Relaxed crystal structures

Ba3Hg2Sb4 (C2/m), relaxed in r2SCAN+rVV10:
{"group": "C2/m", "cell": {"a": 17.855, "b": 4.927, "c": 7.611, "beta": 112.13}, "sites": [["Ba", "2a", 0, 0, 0], ["Ba", "4i", 0.1436, 0, 0.6094], ["Hg", "4i", 0.339, 0, 0.0271], ["Sb", "4i", 0.2075, 0, 0.1947], ["Sb", "4i", 0.4962, 0, 0.6806]]}

BaHgIn3 (I4mm), relaxed in r2SCAN+rVV10:
{"group": "I4mm", "cell": {"a": 4.85, "c": 12.235}, "sites": [["Ba", "2a", 0, 0, 0], ["In", "4b", 0, 0.5, 0.2553], ["Hg", "2a", 0, 0, 0.3885], ["In", "2a", 0, 0, 0.6162]]}

Mg5Hg4Sb (P4/mmm), relaxed in r2SCAN+rVV10:
{"group": "P4/mmm", "cell": {"a": 3.453, "c": 17.563}, "sites": [["Sb", "1a", 0, 0, 0], ["Mg", "2h", 0.5, 0.5, 0.1146], ["Hg", "2g", 0, 0, 0.2101], ["Mg", "2h", 0.5, 0.5, 0.3076], ["Hg", "2g", 0, 0, 0.4029], ["Mg", "1d", 0.5, 0.5, 0.5]]}

BaMg4Hg5 (R-3m), relaxed in r2SCAN+rVV10:
{"group": "R-3m", "cell": {"a": 4.783, "c": 36.434}, "sites": [["Ba", "3a", 0, 0, 0], ["Hg", "6c", 0, 0, 0.2757], ["Mg", "6c", 0, 0, 0.4173], ["Hg", "6c", 0, 0, 0.107], ["Mg", "6c", 0, 0, 0.1931], ["Hg", "3b", 0, 0, 0.5]]}

BaMg4Hg5 (P4/mmm), relaxed in r2SCAN+rVV10:
{"group": "P4/mmm", "cell": {"a": 3.591, "c": 17.553}, "sites": [["Ba", "1a", 0, 0, 0], ["Hg", "2h", 0.5, 0.5, 0.1358], ["Mg", "2g", 0, 0, 0.2255], ["Hg", "2h", 0.5, 0.5, 0.3171], ["Mg", "2g", 0, 0, 0.4093], ["Hg", "1d", 0.5, 0.5, 0.5]]}

BaHg2Tl7 (P4/mmm), relaxed in r2SCAN+rVV10:
{"group": "P4/mmm", "cell": {"a": 3.974, "c": 18.503}, "sites": [["Ba", "1a", 0, 0, 0], ["Hg", "2h", 0.5, 0.5, 0.1138], ["Tl", "2g", 0, 0, 0.2019], ["Tl", "2h", 0.5, 0.5, 0.2996], ["Tl", "2g", 0, 0, 0.3969], ["Tl", "1d", 0.5, 0.5, 0.5]]}

Mg5Hg4Sb (P4/mmm), relaxed in PBEsol:
{"group": "P4/mmm", "cell": {"a": 3.459, "c": 17.549}, "sites": [["Sb", "1a", 0, 0, 0], ["Mg", "2h", 0.5, 0.5, 0.1132], ["Hg", "2g", 0, 0, 0.2089], ["Mg", "2h", 0.5, 0.5, 0.3069], ["Hg", "2g", 0, 0, 0.4028], ["Mg", "1d", 0.5, 0.5, 0.5]]}

Pd5Hg4Sb (P4/mmm), relaxed in PBEsol:
{"group": "P4/mmm", "cell": {"a": 3.302, "c": 15.879}, "sites": [["Sb", "1a", 0, 0, 0], ["Pd", "2h", 0.5, 0.5, 0.1024], ["Hg", "2g", 0, 0, 0.2055], ["Pd", "2h", 0.5, 0.5, 0.3042], ["Hg", "2g", 0, 0, 0.4022], ["Pd", "1d", 0.5, 0.5, 0.5]]}

BaMg7Hg2 (P4/mmm), relaxed in PBEsol:
{"group": "P4/mmm", "cell": {"a": 3.679, "c": 17.716}, "sites": [["Ba", "1a", 0, 0, 0], ["Hg", "2h", 0.5, 0.5, 0.1339], ["Mg", "2g", 0, 0, 0.2114], ["Mg", "2h", 0.5, 0.5, 0.3098], ["Mg", "2g", 0, 0, 0.4052], ["Mg", "1d", 0.5, 0.5, 0.5]]}

BaMgHg2 (P4/mmm), relaxed in r2SCAN+rVV10:
{"group": "P4/mmm", "cell": {"a": 3.643, "c": 8.017}, "sites": [["Ba", "1a", 0, 0, 0], ["Hg", "2h", 0.5, 0.5, 0.2986], ["Mg", "1b", 0, 0, 0.5]]}
